Relaxed structures: Cmc21 Rb2S3(110) on R-3c Al6Ge5(11-20)

3 cells of Rb2S3(110) on 2 of Al6Ge5(11-20), with [1-1-2] along [1-102]; the film is strained by +3.2% and +1.5% in the plane and −1.6% along its normal. The learned potential PET-MAD placed the film on the substrate, for up to three pairs of terminations. DFT then relaxed up to 6 Å on each side of the interface, with the rest of the substrate held and the rest of the film rigid, and the same atoms of each slab alone.

The interface (96 Al, 80 Ge, 36 Rb and 54 S atoms), relaxed in r2SCAN+rVV10:
266
Lattice="-1.7556 10.025 0 -15.2977 0 0 0 0 53.76" pbc="T T F"
Ge -11.79 6.195 6.57
Ge -4.141 6.195 6.57
Al -9.315 6.365 6.639
Al -1.667 6.365 6.639
Al -12.434 8.685 6.65
Al -4.785 8.685 6.65
Ge -9.957 8.855 6.588
Ge -2.308 8.855 6.588
Al -11.925 0.942 6.664
Al -4.276 0.942 6.664
Al -15.716 4.093 6.685
Al -8.067 4.093 6.685
Ge -13.826 2.509 6.886
Ge -6.178 2.509 6.886
Al -14.333 0.317 8.1
Al -6.684 0.317 8.1
Al -13.297 4.702 8.091
Al -5.649 4.702 8.091
Ge -15.207 6.367 8.528
Ge -7.558 6.367 8.528
Ge -14.19 8.665 8.528
Ge -6.541 8.665 8.528
Ge -10.618 1.462 8.738
Ge -2.969 1.462 8.738
Ge -9.373 3.559 8.754
Ge -1.724 3.559 8.754
Al -10.92 5.507 8.985
Al -3.271 5.507 8.985
Al -10.823 9.548 9.006
Al -3.174 9.548 9.006
Al -12.394 1.735 10.463
Al -4.745 1.735 10.463
Al -15.237 3.284 10.471
Al -7.588 3.284 10.471
Ge -10.878 7.52 10.486
Ge -3.229 7.52 10.486
Ge -14.711 0.721 10.619
Ge -7.062 0.721 10.619
Ge -12.924 4.296 10.609
Ge -5.275 4.296 10.609
Al -16.259 6.26 10.859
Al -8.61 6.26 10.859
Al -13.148 8.774 10.86
Al -5.499 8.774 10.86
Al -12.465 6.305 12.05
Al -4.816 6.305 12.05
Al -9.291 8.732 12.05
Al -1.642 8.732 12.05
Ge -10.841 0.752 12.345
Ge -3.192 0.752 12.345
Ge -9.159 4.26 12.345
Ge -1.51 4.26 12.345
Al -8.501 1.727 12.544
Al -0.852 1.727 12.544
Al -11.499 3.286 12.544
Al -3.85 3.286 12.544
Ge -14.702 7.519 12.629
Ge -7.053 7.519 12.629
Al -14.924 5.299 13.849
Al -7.275 5.299 13.849
Al -14.481 9.738 13.849
Al -6.832 9.738 13.849
Ge -14.454 1.436 14.343
Ge -6.805 1.436 14.343
Ge -13.195 3.576 14.343
Ge -5.546 3.576 14.343
Ge -11.507 6.449 14.343
Ge -3.858 6.449 14.343
Ge -10.249 8.589 14.343
Ge -2.6 8.589 14.343
Al -10.222 0.286 14.838
Al -2.573 0.286 14.838
Al -9.778 4.726 14.838
Al -2.13 4.726 14.838
Ge -10 2.506 16.058
Ge -2.351 2.506 16.058
Al -13.203 6.739 16.143
Al -5.554 6.739 16.143
Al -16.201 8.298 16.143
Al -8.552 8.298 16.143
Ge -15.543 5.765 16.341
Ge -7.895 5.765 16.341
Ge -13.861 9.273 16.341
Ge -6.212 9.273 16.341
Al -15.412 1.293 16.637
Al -7.763 1.293 16.637
Al -12.237 3.72 16.637
Al -4.588 3.72 16.637
Al -11.587 1.293 17.76
Al -3.938 1.293 17.76
Al -8.413 3.72 17.76
Al -0.764 3.72 17.76
Ge -11.719 5.765 18.056
Ge -4.07 5.765 18.056
Ge -10.037 9.273 18.056
Ge -2.388 9.273 18.056
Ge -13.824 2.506 18.339
Ge -6.176 2.506 18.339
Al -9.379 6.739 18.255
Al -1.73 6.739 18.255
Al -12.377 8.298 18.255
Al -4.728 8.298 18.255
Al -14.046 0.286 19.559
Al -6.397 0.286 19.559
Al -13.603 4.726 19.559
Al -5.954 4.726 19.559
Ge -10.629 1.436 20.054
Ge -2.98 1.436 20.054
Ge -9.371 3.576 20.054
Ge -1.722 3.576 20.054
Ge -15.331 6.449 20.054
Ge -7.682 6.449 20.054
Ge -14.073 8.589 20.054
Ge -6.424 8.589 20.054
Al -11.099 5.299 20.549
Al -3.45 5.299 20.549
Al -10.656 9.738 20.549
Al -3.007 9.738 20.549
Ge -10.878 7.519 21.768
Ge -3.229 7.519 21.768
Al -12.326 1.727 21.853
Al -4.677 1.727 21.853
Al -15.323 3.286 21.853
Al -7.674 3.286 21.853
Ge -14.666 0.752 22.052
Ge -7.017 0.752 22.052
Ge -12.983 4.26 22.052
Ge -5.334 4.26 22.052
Al -16.289 6.305 22.348
Al -8.64 6.305 22.348
Al -13.115 8.732 22.348
Al -5.466 8.732 22.348
Al -12.527 6.291 23.457
Al -4.695 6.29 23.504
Al -9.173 8.721 23.457
Al -1.708 8.767 23.527
Ge -10.799 0.739 23.735
Ge -3.165 0.758 23.754
Ge -1.495 4.248 23.809
Ge -9.151 4.282 23.821
Al -0.769 1.712 24.038
Al -8.495 1.752 23.97
Al -11.477 3.282 23.962
Al -3.856 3.281 23.959
Ge -14.764 7.484 24.014
Ge -6.949 7.478 24.02
Al -14.237 9.691 25.328
Al -6.849 9.707 25.332
Al -15.015 5.263 25.411
Al -7.314 5.288 25.379
Ge -14.29 1.358 25.838
Ge -6.817 1.43 25.772
Ge -13.16 3.568 25.782
Ge -5.495 3.599 25.806
Ge -11.592 6.442 25.76
Ge -10.038 8.367 25.764
Ge -3.862 6.475 25.884
Ge -2.623 8.679 25.907
Al -9.905 0.251 26.204
Al -2.667 0.472 26.239
Al -9.841 4.628 26.366
Al -2.217 4.641 26.367
Al -15.671 7.803 26.645
Al -6.037 7.332 26.789
Ge -13.09 8.358 27.334
Ge -8.46 6.551 27.409
Ge -9.815 2.31 27.592
Al -13.275 5.692 27.599
Ge -2.241 2.537 27.722
Al -0.404 0.83 27.773
Al -4.741 2.344 27.802
Ge -15.747 5.678 27.93
Al -8.659 9.076 27.859
Ge -6.132 9.558 27.889
Al -11.991 3.192 27.976
Al -7.597 1.468 28.25
S -12.13 4.909 29.351
S -6.12 2.559 29.567
S -16.869 9.968 29.822
Rb -8.697 4.596 30.536
Rb -14.18 7.728 30.653
Rb -3.205 1.095 30.788
S -15.163 1.613 31.179
S -11.098 7.741 31.453
Rb -3.113 7.569 31.896
Rb -7.447 0.501 31.991
S -5.787 5.56 31.958
S -10.27 2.259 32.439
S -15.888 5.385 32.401
Rb -12.591 4.769 32.455
S -6.248 8.761 32.562
S -0.8 1.002 32.916
S -6.694 4.251 33.272
S -12.096 7.948 33.303
Rb -12.841 0.33 33.398
Rb -3.45 3.722 33.428
Rb -8.851 6.86 33.494
S -15.841 6.776 33.963
S -4.507 0.162 34.071
S -10.198 3.45 34.148
S -2.323 6.527 35.045
S -8.037 9.883 35.11
S -11.99 3.085 35.19
Rb -15.399 3.763 35.345
Rb -5.701 6.96 35.289
Rb -9.681 0.437 35.406
Rb -6.594 3.062 36.236
Rb -12.278 6.404 36.236
Rb -2.665 9.745 36.236
S -3.092 2.474 36.508
S -8.776 5.816 36.508
S -14.461 9.157 36.508
S -13.336 0.827 37.56
S -3.723 4.168 37.56
S -9.408 7.51 37.56
Rb -5.035 0.146 38.147
Rb -10.719 3.488 38.147
Rb -16.403 6.83 38.147
S -8.287 1.018 38.415
S -13.972 4.36 38.415
S -4.358 7.702 38.415
S -14.514 0.158 39.147
S -4.901 3.499 39.147
S -10.585 6.841 39.147
Rb -1.548 2.587 39.415
Rb -7.232 5.929 39.415
Rb -12.917 9.271 39.415
S -8.276 2.35 40.022
S -13.961 5.692 40.022
S -4.347 9.034 40.022
S -10.078 2.076 41.055
S -15.763 5.418 41.055
S -6.149 8.759 41.055
Rb -13.534 2.638 41.323
Rb -3.921 5.98 41.323
Rb -9.605 9.322 41.323
Rb -4.789 2.002 42.197
Rb -10.474 5.343 42.197
Rb -16.158 8.685 42.197
S -1.341 1.4 42.478
S -7.026 4.742 42.478
S -12.71 8.084 42.478
S -1.93 3.105 43.55
S -7.614 6.446 43.55
S -13.299 9.788 43.55
Rb -9.014 2.419 44.179
Rb -14.699 5.761 44.179
Rb -5.085 9.103 44.179
S -12.286 3.334 44.302
S -2.673 6.675 44.302
S -8.357 10.017 44.302
S -3.044 2.435 45.186
S -8.728 5.776 45.186
S -14.413 9.118 45.186
Rb -15.15 1.324 45.405
Rb -5.537 4.666 45.405
Rb -11.221 8.007 45.405
S -6.665 1.198 46.005
S -12.35 4.54 46.005
S -2.736 7.881 46.005
S -8.304 0.623 47.139
Rb -11.497 1.658 47.093
S -13.988 3.964 47.139
Rb -1.883 5 47.093
S -4.375 7.306 47.139
Rb -7.568 8.341 47.093

The strained slab of Cmc21 Rb2S3(110) alone (36 Rb and 54 S atoms), relaxed in r2SCAN+rVV10:
90
Lattice="-1.7556 10.025 0 -15.2977 0 0 0 0 30.24" pbc="T T F"
S -14.888 0.015 6.777
Rb -2.833 1.054 6.823
S -5.275 3.356 6.777
Rb -8.517 4.395 6.823
S -10.961 6.696 6.777
Rb -14.202 7.735 6.823
S -15.198 1.732 7.901
S -5.585 5.074 7.902
S -11.27 8.414 7.901
Rb -7.029 1.046 8.489
Rb -12.714 4.386 8.489
Rb -3.099 7.732 8.491
S -10.205 2.124 8.731
S -15.889 5.465 8.731
S -6.276 8.807 8.73
S -0.983 1.185 9.605
S -6.668 4.527 9.605
S -12.352 7.869 9.604
Rb -12.995 0.262 9.735
Rb -3.384 3.603 9.735
Rb -9.068 6.946 9.735
S -4.487 0.108 10.35
S -10.172 3.45 10.351
S -15.856 6.791 10.351
S -11.945 3.122 11.423
S -2.332 6.464 11.424
S -8.015 9.805 11.423
Rb -9.73 0.425 11.699
Rb -15.414 3.766 11.698
Rb -5.799 7.108 11.698
Rb -6.645 3.081 12.577
Rb -12.33 6.422 12.577
Rb -2.716 9.764 12.577
S -3.143 2.492 12.849
S -8.828 5.834 12.849
S -14.512 9.175 12.849
S -13.388 0.845 13.901
S -3.775 4.187 13.901
S -9.459 7.529 13.901
Rb -5.086 0.165 14.488
Rb -10.77 3.506 14.488
Rb -16.455 6.848 14.488
S -8.339 1.037 14.756
S -14.023 4.378 14.756
S -4.41 7.72 14.756
S -14.565 0.176 15.489
S -4.952 3.518 15.489
S -10.636 6.859 15.489
Rb -1.599 2.606 15.756
Rb -7.284 5.947 15.756
Rb -12.968 9.289 15.756
S -8.328 2.369 16.363
S -14.012 5.71 16.363
S -4.399 9.052 16.363
S -10.13 2.095 17.396
S -15.814 5.436 17.396
S -6.201 8.778 17.396
Rb -13.585 2.656 17.664
Rb -3.972 5.998 17.664
Rb -9.656 9.34 17.664
Rb -4.841 2.02 18.538
Rb -10.525 5.362 18.538
Rb -16.21 8.703 18.538
S -1.393 1.419 18.819
S -7.077 4.76 18.819
S -12.762 8.102 18.819
S -1.982 3.123 19.891
S -7.666 6.465 19.891
S -13.35 9.806 19.891
Rb -9.066 2.438 20.521
Rb -14.75 5.779 20.521
Rb -5.137 9.121 20.521
S -6.653 0.01 20.643
S -12.338 3.352 20.643
S -2.724 6.694 20.643
S -3.095 2.453 21.527
S -8.78 5.795 21.527
S -14.464 9.136 21.527
Rb -15.201 1.343 21.746
Rb -5.588 4.684 21.746
Rb -11.272 8.026 21.746
S -6.717 1.216 22.346
S -12.401 4.558 22.346
S -2.788 7.9 22.346
Rb -11.548 1.677 23.434
Rb -1.935 5.018 23.434
Rb -7.619 8.36 23.434
S -8.355 0.641 23.48
S -14.039 3.982 23.48
S -4.426 7.324 23.48

The interface (96 Al, 80 Ge, 36 Rb and 54 S atoms), relaxed in r2SCAN+rVV10:
266
Lattice="-1.7556 10.025 0 -15.2977 0 0 0 0 56" pbc="T T F"
Ge -10.058 8.697 7.231
Ge -2.409 8.697 7.231
Ge -11.201 6.695 8.008
Ge -3.552 6.695 8.008
Al -9.759 4.713 8.441
Al -2.11 4.713 8.441
Al -11.605 9.857 8.84
Al -3.956 9.857 8.84
Al -16.289 8.163 9.242
Al -8.64 8.163 9.242
Ge -9.908 2.382 9.318
Ge -2.259 2.382 9.318
Al -13.242 6.769 9.402
Al -5.593 6.769 9.402
Ge -13.972 9.298 9.476
Ge -6.323 9.298 9.476
Ge -15.438 5.656 9.572
Ge -7.789 5.656 9.572
Al -15.208 1.116 9.899
Al -7.559 1.116 9.899
Al -11.944 3.733 10.227
Al -4.295 3.733 10.227
Al -8.442 3.667 11.033
Al -0.793 3.667 11.033
Al -11.577 1.159 11.054
Al -3.928 1.159 11.054
Ge -11.698 5.905 11.389
Ge -4.049 5.905 11.389
Ge -10.05 9.157 11.35
Ge -2.401 9.157 11.35
Al -9.273 6.65 11.465
Al -1.624 6.65 11.465
Al -12.501 8.413 11.464
Al -4.852 8.413 11.464
Ge -13.794 2.514 11.565
Ge -6.145 2.514 11.565
Al -14.054 0.283 12.834
Al -6.405 0.283 12.834
Al -13.594 4.745 12.855
Al -5.945 4.745 12.855
Ge -10.629 1.436 13.351
Ge -2.98 1.436 13.351
Ge -9.371 3.576 13.351
Ge -1.722 3.576 13.351
Ge -15.331 6.449 13.351
Ge -7.682 6.449 13.351
Ge -14.073 8.589 13.351
Ge -6.424 8.589 13.351
Al -11.099 5.299 13.845
Al -3.45 5.299 13.845
Al -10.656 9.738 13.845
Al -3.007 9.738 13.845
Al -12.326 1.727 15.15
Al -4.677 1.727 15.15
Al -15.323 3.286 15.15
Al -7.674 3.286 15.15
Ge -10.878 7.519 15.065
Ge -3.229 7.519 15.065
Ge -14.666 0.752 15.349
Ge -7.017 0.752 15.349
Ge -12.983 4.26 15.349
Ge -5.334 4.26 15.349
Al -16.289 6.305 15.645
Al -8.64 6.305 15.645
Al -13.115 8.732 15.645
Al -5.466 8.732 15.645
Al -12.465 6.305 16.767
Al -4.816 6.305 16.767
Al -9.291 8.732 16.767
Al -1.642 8.732 16.767
Ge -10.841 0.752 17.063
Ge -3.192 0.752 17.063
Ge -9.159 4.26 17.063
Ge -1.51 4.26 17.063
Al -8.501 1.727 17.262
Al -0.852 1.727 17.262
Al -11.499 3.286 17.262
Al -3.85 3.286 17.262
Ge -14.702 7.519 17.347
Ge -7.053 7.519 17.347
Al -14.924 5.299 18.567
Al -7.275 5.299 18.567
Al -14.481 9.738 18.567
Al -6.832 9.738 18.567
Ge -14.454 1.436 19.061
Ge -6.805 1.436 19.061
Ge -13.195 3.576 19.061
Ge -5.546 3.576 19.061
Ge -11.507 6.449 19.061
Ge -3.858 6.449 19.061
Ge -10.249 8.589 19.061
Ge -2.6 8.589 19.061
Al -10.222 0.286 19.556
Al -2.573 0.286 19.556
Al -9.778 4.726 19.556
Al -2.13 4.726 19.556
Ge -10 2.506 20.776
Ge -2.351 2.506 20.776
Al -13.203 6.739 20.86
Al -5.554 6.739 20.86
Al -16.201 8.298 20.86
Al -8.552 8.298 20.86
Ge -15.543 5.765 21.059
Ge -7.895 5.765 21.059
Ge -13.861 9.273 21.059
Ge -6.212 9.273 21.059
Al -15.412 1.293 21.355
Al -7.763 1.293 21.355
Al -12.237 3.72 21.355
Al -4.588 3.72 21.355
Al -11.587 1.293 22.478
Al -3.938 1.293 22.478
Al -8.413 3.72 22.478
Al -0.764 3.72 22.478
Ge -11.719 5.765 22.774
Ge -4.07 5.765 22.774
Ge -10.037 9.273 22.774
Ge -2.388 9.273 22.774
Al -9.379 6.739 22.973
Al -1.73 6.739 22.973
Al -12.377 8.298 22.973
Al -4.728 8.298 22.973
Ge -13.824 2.506 23.057
Ge -6.176 2.506 23.057
Al -14.046 0.286 24.277
Al -6.397 0.286 24.277
Al -13.603 4.726 24.277
Al -5.954 4.726 24.277
Ge -10.629 1.436 24.772
Ge -2.98 1.436 24.772
Ge -9.371 3.576 24.772
Ge -1.722 3.576 24.772
Ge -15.331 6.449 24.772
Ge -7.682 6.449 24.772
Ge -14.073 8.589 24.772
Ge -6.424 8.589 24.772
Al -3.478 5.223 25.244
Al -2.96 9.841 25.235
Al -10.662 9.699 25.32
Al -11.065 5.344 25.383
Ge -3.262 7.548 26.066
Al -7.681 3.401 26.579
Al -15.407 3.604 26.59
Ge -6.946 0.85 26.716
Al -4.504 1.596 26.703
Ge -14.672 0.927 26.751
Al -12.075 1.707 26.784
Ge -12.931 4.072 26.774
Ge -5.227 4.171 26.84
Ge -10.852 7.522 26.755
Al -16.398 6.55 27.016
Al -5.403 8.591 27.045
Al -8.563 6.26 27.131
Al -13.142 8.862 27.128
Al -12.924 6.293 27.974
Al -4.043 6.244 28.208
Al -8.956 8.814 28.185
Al -2.385 8.928 28.158
Ge -2.897 0.527 28.569
Al -8.473 1.712 28.57
Al -0.894 2.007 28.627
Ge -1.645 4.567 28.574
Ge -8.801 4.312 28.738
Ge -15.017 7.787 28.747
Ge -6.798 7.383 28.805
Ge -10.771 0.634 28.872
Al -3.747 3.135 28.881
Al -13.354 0.275 29.027
Al -6.418 4.898 29.288
Ge -13.168 3.977 29.457
Ge -6.245 1.546 29.707
Al -10.805 3.114 29.654
Al -6.461 9.603 29.936
Al -15.132 5.603 29.96
Ge -14.508 2.012 30.408
Ge -5.186 3.423 30.917
S -10.183 2.405 31.825
Rb -3.496 6.513 31.796
S -6.075 8.981 32.109
S -15.35 5.571 32.248
Rb -9.518 9.885 32.196
Rb -13.145 3.391 32.979
S -10.054 4.126 33.111
S -15.921 7.448 33.135
S -4.665 0.701 33.291
Rb -2.012 2.973 33.282
Rb -13.447 9.788 33.317
Rb -7.639 6.467 33.587
S -5.03 4.472 34.032
S -10.909 7.574 34.023
S -14.77 0.85 34.184
S -1.676 6.833 34.789
Rb -7.721 2.595 34.925
S -7.419 10.016 34.944
S -10.779 3.555 34.963
Rb -4.084 9.173 35.008
Rb -13.682 6.069 35.159
S -10.89 9.074 35.489
S -14.812 2.281 35.705
S -5.084 5.771 35.697
S -1.37 2.117 36.64
S -12.671 8.879 36.573
S -6.911 5.419 36.673
Rb -4.665 2.717 36.946
Rb -10.315 6.135 36.989
Rb -16.065 9.324 37.026
Rb -11.213 1.996 37.814
Rb -1.6 5.338 37.814
Rb -7.284 8.68 37.814
S -7.711 1.408 38.086
S -13.396 4.75 38.086
S -3.782 8.091 38.086
S -8.342 3.103 39.138
S -14.027 6.444 39.138
S -4.413 9.786 39.138
Rb -15.338 2.422 39.725
Rb -5.725 5.764 39.725
Rb -11.409 9.105 39.725
S -3.293 3.294 39.993
S -8.978 6.636 39.993
S -14.662 9.978 39.993
S -9.52 2.434 40.726
S -15.204 5.775 40.726
S -5.591 9.117 40.726
Rb -6.167 1.522 40.993
Rb -11.851 4.863 40.993
Rb -2.238 8.205 40.993
S -12.895 1.284 41.601
S -3.282 4.626 41.601
S -8.967 7.968 41.601
S -14.697 1.01 42.633
S -5.084 4.352 42.633
S -10.769 7.694 42.633
Rb -2.855 1.572 42.901
Rb -8.54 4.914 42.901
Rb -14.224 8.256 42.901
Rb -9.409 0.936 43.775
Rb -15.093 4.277 43.775
Rb -5.48 7.619 43.775
S -5.96 0.335 44.057
S -11.645 3.676 44.057
S -2.031 7.018 44.057
S -6.549 2.039 45.128
S -12.234 5.381 45.128
S -2.62 8.722 45.128
Rb -13.633 1.354 45.758
Rb -4.02 4.695 45.758
Rb -9.704 8.037 45.758
S -1.608 2.268 45.88
S -7.292 5.61 45.88
S -12.977 8.951 45.88
S -7.663 1.369 46.764
S -13.348 4.711 46.764
S -3.734 8.052 46.764
Rb -4.471 0.258 46.984
Rb -10.156 3.6 46.984
Rb -15.84 6.942 46.984
S -11.284 0.132 47.583
S -1.671 3.474 47.583
S -7.356 6.816 47.583
Rb -0.818 0.593 48.672
S -3.309 2.898 48.717
Rb -6.503 3.934 48.672
S -8.994 6.24 48.717
Rb -12.187 7.276 48.672
S -14.678 9.582 48.717
